Relaxed structures: Cu3InSe4

Films of Cu3InSe4 with (100) faces were cut to different thicknesses. Each has the bulk's composition, and bare surfaces. The in-plane lattice was held at the bulk's, and all atoms relaxed.

Cu3InSe4 (I-42m), relaxed in PBEsol:
{"group": "I-42m", "cell": {"a": 5.6, "c": 11.09}, "sites": [["Cu", "2a", 0, 0, 0], ["Cu", "4d", 0, 0.5, 0.25], ["In", "2b", 0, 0, 0.5], ["Se", "8i", 0.2303, 0.2303, 0.8655]]}

The (100) surface of Cu3InSe4 (I-42m), 5.6 Å film, relaxed in r2SCAN:
16
Lattice="5.637 0 0 0 11.2031 0 0 0 18.389" pbc="T T F"
Se 1.764 3.643 6.558
Se 3.873 7.56 6.558
Cu 2.819 5.602 7.236
Cu 0.092 3.143 7.974
Cu 5.545 8.06 7.974
Se 3.522 3.557 8.395
Se 2.115 7.646 8.395
In 2.819 0 9.155
In 0 5.602 9.234
Se 0.703 2.044 9.994
Se 4.934 9.159 9.994
Cu 2.91 2.459 10.415
Cu 2.727 8.744 10.415
Cu 0 0 11.153
Se 4.582 1.959 11.831
Se 1.055 9.244 11.831

The (100) surface of Cu3InSe4 (I-42m), 5.6 Å film, relaxed in PBEsol:
16
Lattice="5.5993 0 0 0 11.0912 0 0 0 18.389" pbc="T T F"
Se 1.699 3.641 6.559
Se 3.9 7.45 6.559
Cu 2.8 5.546 7.335
Cu 0.046 3.064 7.957
Cu 5.553 8.027 7.957
Se 3.448 3.466 8.382
Se 2.151 7.625 8.382
In 0 5.546 9.044
In 2.8 0 9.345
Se 0.649 2.08 10.007
Se 4.95 9.012 10.007
Cu 2.846 2.481 10.432
Cu 2.754 8.61 10.432
Cu 0 0 11.054
Se 4.498 1.905 11.83
Se 1.101 9.186 11.83

The (100) surface of Cu3InSe4 (I-42m), 8.4 Å film, relaxed in r2SCAN:
24
Lattice="5.637 0 0 0 11.2031 0 0 0 21.1936" pbc="T T F"
Se 0.902 4.789 6.431
Se 4.735 6.414 6.431
In 2.819 0 7.565
Cu 2.819 5.602 7.657
Cu 0.441 3.346 8.175
Cu 5.196 7.857 8.175
Se 4.043 4.108 9.107
Se 1.594 7.095 9.107
Se 1.28 1.508 9.25
Se 4.357 9.695 9.25
Cu 0 0 10.597
Cu 2.819 2.739 10.597
In 0 5.602 10.597
Cu 2.819 8.465 10.597
Se 4.357 1.508 11.944
Se 1.28 9.695 11.944
Se 1.594 4.108 12.086
Se 4.043 7.095 12.086
Cu 5.196 3.346 13.018
Cu 0.441 7.857 13.018
Cu 2.819 5.602 13.537
In 2.819 0 13.629
Se 4.735 4.789 14.763
Se 0.902 6.414 14.763

The (100) surface of Cu3InSe4 (I-42m), 8.4 Å film, relaxed in PBEsol:
24
Lattice="5.5993 0 0 0 11.0912 0 0 0 21.1936" pbc="T T F"
Se 0.912 4.742 6.43
Se 4.687 6.349 6.43
In 2.8 0 7.666
Cu 2.8 5.546 7.658
Cu 0.459 3.362 8.203
Cu 5.14 7.729 8.203
Se 4.003 4.07 9.095
Se 1.597 7.021 9.095
Se 1.251 1.523 9.285
Se 4.348 9.568 9.285
Cu 0 0 10.597
Cu 2.8 2.728 10.597
In 0 5.546 10.597
Cu 2.8 8.363 10.597
Se 4.348 1.523 11.908
Se 1.251 9.568 11.908
Se 1.597 4.07 12.098
Se 4.003 7.021 12.098
Cu 5.14 3.362 12.991
Cu 0.459 7.729 12.991
In 2.8 0 13.527
Cu 2.8 5.546 13.535
Se 4.687 4.742 14.764
Se 0.912 6.349 14.764

The (100) surface of Cu3InSe4 (I-42m), 11.2 Å film, relaxed in r2SCAN:
32
Lattice="5.637 0 0 0 11.2031 0 0 0 23.9982" pbc="T T F"
Se 0.884 4.778 6.471
Se 4.753 6.426 6.471
In 2.819 0 7.428
Cu 2.819 5.602 7.636
Cu 0.41 3.309 8.203
Cu 5.227 7.894 8.203
Se 4.03 4.12 9.123
Se 1.607 7.083 9.123
Se 1.324 1.482 9.225
Se 4.314 9.721 9.225
Cu 0 0 10.545
Cu 2.767 2.785 10.61
In 0 5.602 10.596
Cu 2.87 8.419 10.61
Se 4.325 1.493 11.865
Se 1.312 9.71 11.865
Se 1.507 4.108 12.133
Se 4.13 7.095 12.133
In 2.819 0 13.402
Cu 5.586 2.817 13.388
Cu 0.051 8.386 13.388
Cu 2.819 5.602 13.453
Se 4.142 4.119 14.773
Se 1.495 7.084 14.773
Se 1.211 1.482 14.875
Se 4.426 9.722 14.875
Cu 3.229 2.292 15.795
Cu 2.408 8.911 15.795
Cu 0 0 16.362
In 0 5.602 16.571
Se 3.703 0.824 17.528
Se 1.934 10.379 17.528

The (100) surface of Cu3InSe4 (I-42m), 11.2 Å film, relaxed in PBEsol:
32
Lattice="5.5993 0 0 0 11.0912 0 0 0 23.9982" pbc="T T F"
Se 0.891 4.727 6.499
Se 4.708 6.364 6.499
In 2.8 0 7.49
Cu 2.8 5.546 7.654
Cu 0.433 3.307 8.249
Cu 5.167 7.784 8.249
Se 3.986 4.063 9.116
Se 1.613 7.028 9.116
Se 1.308 1.474 9.269
Se 4.292 9.617 9.269
Cu 0 0 10.566
Cu 2.755 2.758 10.624
In 0 5.546 10.575
Cu 2.845 8.333 10.624
Se 4.301 1.483 11.865
Se 1.298 9.608 11.865
Se 1.502 4.062 12.133
Se 4.098 7.029 12.133
In 2.8 0 13.424
Cu 5.554 2.787 13.374
Cu 2.8 5.546 13.432
Cu 0.045 8.304 13.374
Se 4.107 4.072 14.729
Se 1.492 7.02 14.729
Se 1.186 1.483 14.882
Se 4.413 9.609 14.882
Cu 3.232 2.239 15.749
Cu 2.367 8.852 15.749
Cu 0 0 16.344
In 0 5.546 16.508
Se 3.691 0.819 17.499
Se 1.908 10.273 17.499

The (100) surface of Cu3InSe4 (I-42m), 14.0 Å film, relaxed in r2SCAN:
40
Lattice="5.637 0 0 0 11.2031 0 0 0 26.8028" pbc="T T F"
Se 0.883 4.774 6.468
Se 4.754 6.429 6.468
In 2.819 0 7.413
Cu 2.819 5.602 7.624
Cu 0.409 3.303 8.194
Cu 5.228 7.9 8.194
Se 4.028 4.116 9.112
Se 1.609 7.087 9.112
Se 1.326 1.483 9.221
Se 4.311 9.72 9.221
Cu 0 0 10.538
Cu 2.792 2.769 10.606
In 0 5.602 10.583
Cu 2.845 8.434 10.606
Se 4.333 1.48 11.879
Se 1.304 9.723 11.879
Se 1.502 4.098 12.108
Se 4.135 7.105 12.108
In 2.819 0 13.401
Cu 0 2.779 13.401
Cu 2.819 5.602 13.401
Cu 0 8.424 13.401
Se 4.135 4.098 14.695
Se 1.502 7.105 14.695
Se 1.304 1.48 14.924
Se 4.333 9.723 14.924
Cu 2.845 2.769 16.197
In 0 5.602 16.22
Cu 2.792 8.434 16.197
Cu 0 0 16.265
Se 4.311 1.483 17.581
Se 1.326 9.72 17.581
Se 1.609 4.116 17.691
Se 4.028 7.087 17.691
Cu 5.228 3.303 18.609
Cu 0.409 7.9 18.609
Cu 2.819 5.602 19.178
In 2.819 0 19.39
Se 4.754 4.774 20.335
Se 0.883 6.429 20.335

The (100) surface of Cu3InSe4 (I-42m), 14.0 Å film, relaxed in PBEsol:
40
Lattice="5.5993 0 0 0 11.0912 0 0 0 26.8028" pbc="T T F"
Se 0.89 4.724 6.499
Se 4.709 6.367 6.499
In 2.8 0 7.495
Cu 2.8 5.546 7.648
Cu 0.432 3.302 8.245
Cu 5.167 7.789 8.245
Se 3.986 4.062 9.111
Se 1.613 7.029 9.111
Se 1.309 1.481 9.28
Se 4.291 9.61 9.28
Cu 0 0 10.569
Cu 2.779 2.751 10.628
In 0 5.546 10.573
Cu 2.82 8.34 10.628
Se 4.315 1.482 11.885
Se 1.284 9.609 11.885
Se 1.499 4.057 12.121
Se 4.1 7.035 12.121
In 2.8 0 13.401
Cu 0 2.762 13.401
Cu 2.8 5.546 13.401
Cu 0 8.329 13.401
Se 4.1 4.057 14.681
Se 1.499 7.035 14.681
Se 1.284 1.482 14.918
Se 4.315 9.609 14.918
Cu 0 0 16.234
Cu 2.82 2.751 16.175
In 0 5.546 16.23
Cu 2.779 8.34 16.175
Se 4.291 1.481 17.523
Se 1.309 9.61 17.523
Se 1.613 4.062 17.692
Se 3.986 7.029 17.692
Cu 5.167 3.302 18.557
Cu 0.432 7.789 18.557
Cu 2.8 5.546 19.155
In 2.8 0 19.308
Se 4.709 4.724 20.304
Se 0.89 6.367 20.304
